Relaxed structures: R-3m NaInSe2(10-11) on R-3m RbErS2(0001)

4 cells of NaInSe2(10-11) on 8 of RbErS2(0001), with [1-210] along [11-20]; the film is strained by +0.5% and −0.9% in the plane and +0.2% along its normal. The learned potential PET-MAD placed the film on the substrate, for up to three pairs of terminations. DFT then relaxed up to 6 Å on each side of the interface, with the rest of the substrate held and the rest of the film rigid, and the same atoms of each slab alone.

The interface (24 Er, 28 In, 28 Na, 24 Rb, 48 S and 56 Se atoms), relaxed in r2SCAN+rVV10:
208
Lattice="3.9993 -6.927 0 13.9975 3.4635 0 0 0 60.48" pbc="T T F"
Rb 5.976 -3.477 6.716
Rb 13.975 -3.477 6.716
Rb 3.977 -0.013 6.716
Rb 11.976 -0.013 6.716
S 3.998 -4.616 8.799
S 7.992 -4.62 8.779
S 11.997 -4.616 8.799
S 1.998 -1.153 8.799
S 5.992 -1.156 8.779
S 9.997 -1.152 8.799
S 13.991 -1.156 8.779
S 11.991 2.307 8.779
Er 5.978 -5.783 10.292
Er 3.978 -2.319 10.292
Er 8.008 -2.304 10.258
Er 11.977 -2.319 10.292
Er 16.007 -2.304 10.258
Er 9.977 1.144 10.292
Er 6.009 1.159 10.258
Er 14.007 1.159 10.258
S 6.008 -3.455 11.778
S 9.983 -3.469 11.778
S 14.007 -3.455 11.778
S 4.008 0.008 11.778
S 7.984 -0.006 11.778
S 12.007 0.008 11.778
S 15.982 -0.006 11.778
S 13.983 3.458 11.778
Rb 3.999 -4.618 14.096
Rb 7.999 -4.618 14.096
Rb 11.998 -4.618 14.096
Rb 2 -1.154 14.096
Rb 5.999 -1.154 14.096
Rb 9.998 -1.154 14.096
Rb 13.998 -1.155 14.096
Rb 11.998 2.309 14.096
S 5.999 -5.772 16.44
S 3.999 -2.309 16.44
S 7.999 -2.309 16.44
S 11.998 -2.309 16.44
S 15.997 -2.309 16.44
S 5.999 1.154 16.44
S 9.998 1.155 16.44
S 13.998 1.155 16.44
Er 2 -3.463 17.9
Er 5.999 -3.463 17.9
Er 9.998 -3.463 17.9
Er 13.998 -3.463 17.9
Er 0 0 17.9
Er 3.999 0 17.9
Er 7.999 0 17.9
Er 11.998 0 17.9
S 3.999 -4.618 19.361
S 7.999 -4.618 19.361
S 11.998 -4.618 19.361
S 2 -1.154 19.361
S 5.999 -1.154 19.361
S 9.998 -1.154 19.361
S 13.998 -1.155 19.361
S 11.998 2.309 19.361
Rb 5.999 -5.772 21.704
Rb 3.999 -2.309 21.704
Rb 7.999 -2.309 21.704
Rb 11.998 -2.309 21.704
Rb 15.997 -2.309 21.704
Rb 5.999 1.154 21.704
Rb 9.998 1.155 21.704
Rb 13.998 1.155 21.704
S 2.013 -3.456 24.037
S 5.995 -3.471 24.03
S 3.991 0 24.03
S 13.985 3.456 24.043
S 10.009 -3.457 24.065
S 13.993 -3.489 24.054
S 8.022 0.014 24.064
S 11.973 0.009 24.054
Er 4.009 -4.638 25.494
Er 8 -4.617 25.516
Er 11.982 -4.598 25.548
Er 10.008 -1.178 25.548
Er 13.982 -1.163 25.479
Er 1.988 -1.137 25.494
Er 6.011 -1.148 25.466
Er 12.001 2.311 25.529
S 6.003 -5.771 26.945
S 7.963 -2.305 26.948
S 15.993 -2.301 26.94
S 5.986 1.121 26.948
S 14.003 1.147 26.939
S 4.006 -2.306 26.996
S 12.023 -2.293 26.995
S 9.993 1.152 27.047
Na 15.991 -0.004 28.329
Na 7.96 -0.024 28.493
Rb 6.03 -3.547 29.245
Rb 3.945 0.069 29.244
Rb 14.092 -3.4 29.301
Rb 12.104 0.062 29.301
Se 13.525 3.2 30.826
Se 8.619 -1.901 30.867
Se 6.657 1.503 30.864
Se 15.35 -0.365 31.022
In 3.591 -4.872 32.089
In 10.694 -3.055 32.078
In 1.57 -1.37 32.088
In 8.696 0.41 32.162
Se 4.218 -2.184 32.615
Se 6.271 -5.617 32.709
Se 13.309 -3.859 32.799
Se 11.311 -0.401 32.797
Na 7.087 -2.82 33.373
Na 5.1 0.624 33.372
Na 12.106 2.373 33.412
Na 14.062 -1.115 33.558
Se 9.795 -3.576 34.514
Se 16.811 -1.841 34.563
Se 7.784 -0.119 34.565
Se 14.806 1.631 34.562
In 5.368 -6.142 35.317
In 12.343 -4.421 35.337
In 3.358 -2.684 35.315
In 10.345 -0.961 35.337
Se 5.801 -3.592 36.205
Se 12.8 -1.86 36.205
Se 3.802 -0.128 36.205
Se 10.8 1.603 36.205
Na 8.561 -4.285 37.023
Na 15.56 -2.553 37.023
Na 6.562 -0.821 37.023
Na 13.56 0.91 37.023
Se 4.322 -6.71 37.845
Se 11.321 -4.978 37.845
Se 2.323 -3.246 37.845
Se 9.322 -1.514 37.845
In 4.807 -4.145 38.728
In 11.806 -2.414 38.728
In 2.808 -0.682 38.728
In 9.806 1.05 38.728
Se 7.287 -5.043 39.612
Se 14.286 -3.311 39.612
Se 5.287 -1.58 39.612
Se 12.286 0.152 39.612
Na 8.047 -2.273 40.431
Na 15.046 -0.541 40.431
Na 6.048 1.191 40.431
Na 13.046 2.923 40.431
Se 3.808 -4.697 41.253
Se 10.807 -2.966 41.253
Se 1.809 -1.234 41.253
Se 8.808 0.498 41.253
In 6.293 -5.597 42.136
In 13.292 -3.865 42.136
In 4.293 -2.133 42.136
In 11.292 -0.401 42.136
Se 6.773 -3.031 43.02
Se 13.772 -1.299 43.02
Se 4.773 0.433 43.02
Se 11.772 2.164 43.02
Na 9.533 -3.724 43.838
Na 16.532 -1.992 43.838
Na 7.533 -0.26 43.838
Na 14.532 1.471 43.838
Se 5.294 -6.149 44.661
Se 12.293 -4.417 44.661
Se 3.294 -2.685 44.661
Se 10.293 -0.953 44.661
In 5.779 -3.584 45.543
In 12.778 -1.853 45.543
In 3.779 -0.121 45.543
In 10.778 1.611 45.543
Se 8.258 -4.482 46.427
Se 15.257 -2.75 46.427
Se 6.259 -1.019 46.427
Se 13.258 0.713 46.427
Na 4.02 -6.907 47.246
Na 11.018 -5.175 47.246
Na 2.02 -3.443 47.246
Na 9.019 -1.712 47.246
Se 4.78 -4.137 48.068
Se 11.779 -2.405 48.068
Se 2.78 -0.673 48.068
Se 9.779 1.059 48.068
In 7.228 -5.041 48.927
In 12.227 0.154 48.927
In 14.238 -3.309 48.959
In 5.239 -1.577 48.959
Se 7.782 -2.448 49.724
Se 14.768 -0.675 49.717
Se 5.77 1.057 49.717
Se 12.781 2.748 49.724
Na 3.489 -4.859 50.784
Na 10.503 -3.204 50.804
Na 1.504 -1.473 50.804
Na 8.488 0.337 50.784
Se 6.302 -5.603 51.531
Se 13.328 -3.813 51.502
Se 4.329 -2.081 51.502
Se 11.301 -0.408 51.531
In 6.901 -2.898 52.198
In 13.97 -1.175 52.192
In 4.971 0.557 52.192
In 11.9 2.297 52.198
Se 8.986 -4.003 53.426
Se 16.116 -2.248 53.359
Se 7.117 -0.516 53.359
Se 13.986 1.192 53.426
Na 4.808 -6.496 53.778
Na 9.807 -1.301 53.778

The strained slab of R-3m NaInSe2(10-11) alone (28 In, 28 Na and 56 Se atoms), relaxed in r2SCAN+rVV10:
112
Lattice="3.9993 -6.927 0 13.9975 3.4635 0 0 0 38.4" pbc="T T F"
Na 14.771 -2.974 7.484
Na 5.773 -1.243 7.484
Se 15.583 -0.263 7.926
Se 6.582 1.469 7.925
Se 8.483 -2.003 7.965
Se 13.483 3.191 7.964
In 3.68 -4.826 9.135
In 10.616 -3.084 9.141
In 1.617 -1.352 9.141
In 8.677 0.371 9.135
Se 6.254 -5.646 9.824
Se 13.277 -3.854 9.789
Se 4.278 -2.123 9.788
Se 11.253 -0.451 9.823
Na 7.096 -2.868 10.53
Na 14.077 -1.064 10.514
Na 5.078 0.668 10.512
Na 12.095 2.328 10.529
Se 9.807 -3.592 11.61
Se 16.796 -1.818 11.604
Se 7.798 -0.086 11.604
Se 14.806 1.604 11.61
In 5.342 -6.153 12.374
In 12.347 -4.421 12.408
In 3.349 -2.69 12.407
In 10.342 -0.958 12.374
Se 5.802 -3.591 13.268
Se 12.8 -1.859 13.268
Se 3.802 -0.128 13.268
Se 10.801 1.604 13.268
Na 8.562 -4.284 14.087
Na 15.56 -2.553 14.087
Na 6.562 -0.821 14.087
Na 13.561 0.911 14.087
Se 4.323 -6.709 14.909
Se 11.322 -4.977 14.909
Se 2.323 -3.246 14.909
Se 9.322 -1.514 14.909
In 4.808 -4.145 15.792
In 11.806 -2.413 15.792
In 2.808 -0.681 15.792
In 9.807 1.05 15.792
Se 7.287 -5.043 16.676
Se 14.286 -3.311 16.676
Se 5.288 -1.579 16.676
Se 12.286 0.153 16.676
Na 8.048 -2.272 17.494
Na 15.046 -0.54 17.494
Na 6.048 1.191 17.494
Na 13.047 2.923 17.494
Se 3.809 -4.697 18.317
Se 10.807 -2.965 18.317
Se 1.809 -1.233 18.317
Se 8.808 0.498 18.317
In 6.293 -5.596 19.199
In 13.292 -3.864 19.199
In 4.294 -2.133 19.199
In 11.292 -0.401 19.199
Se 6.773 -3.03 20.083
Se 13.772 -1.299 20.083
Se 4.774 0.433 20.083
Se 11.772 2.165 20.083
Na 9.533 -3.723 20.902
Na 16.532 -1.992 20.902
Na 7.534 -0.26 20.902
Na 14.532 1.472 20.902
Se 5.294 -6.148 21.724
Se 12.293 -4.417 21.724
Se 3.295 -2.685 21.724
Se 10.293 -0.953 21.724
In 5.779 -3.584 22.607
In 12.778 -1.852 22.607
In 3.78 -0.12 22.607
In 10.778 1.611 22.607
Se 8.259 -4.482 23.491
Se 15.258 -2.75 23.491
Se 6.259 -1.018 23.491
Se 13.258 0.714 23.491
Na 4.02 -6.906 24.31
Na 11.019 -5.175 24.31
Na 2.02 -3.443 24.31
Na 9.019 -1.711 24.31
Se 4.78 -4.136 25.132
Se 11.779 -2.404 25.132
Se 2.781 -0.673 25.132
Se 9.779 1.059 25.132
In 7.228 -5.04 25.991
In 14.238 -3.309 26.023
In 5.239 -1.577 26.023
In 12.227 0.155 25.991
Se 7.782 -2.447 26.788
Se 14.768 -0.674 26.78
Se 5.77 1.057 26.78
Se 12.781 2.748 26.788
Na 3.489 -4.858 27.847
Na 8.488 0.337 27.847
Na 10.503 -3.204 27.867
Na 1.505 -1.472 27.867
Se 6.302 -5.603 28.595
Se 13.328 -3.812 28.566
Se 4.33 -2.081 28.566
Se 11.302 -0.408 28.595
In 6.901 -2.898 29.262
In 13.97 -1.174 29.255
In 4.972 0.558 29.255
In 11.9 2.297 29.262
Se 16.116 -2.247 30.423
Se 7.118 -0.515 30.423
Se 8.987 -4.003 30.489
Se 13.986 1.192 30.489
Na 4.808 -6.495 30.841
Na 9.807 -1.3 30.841
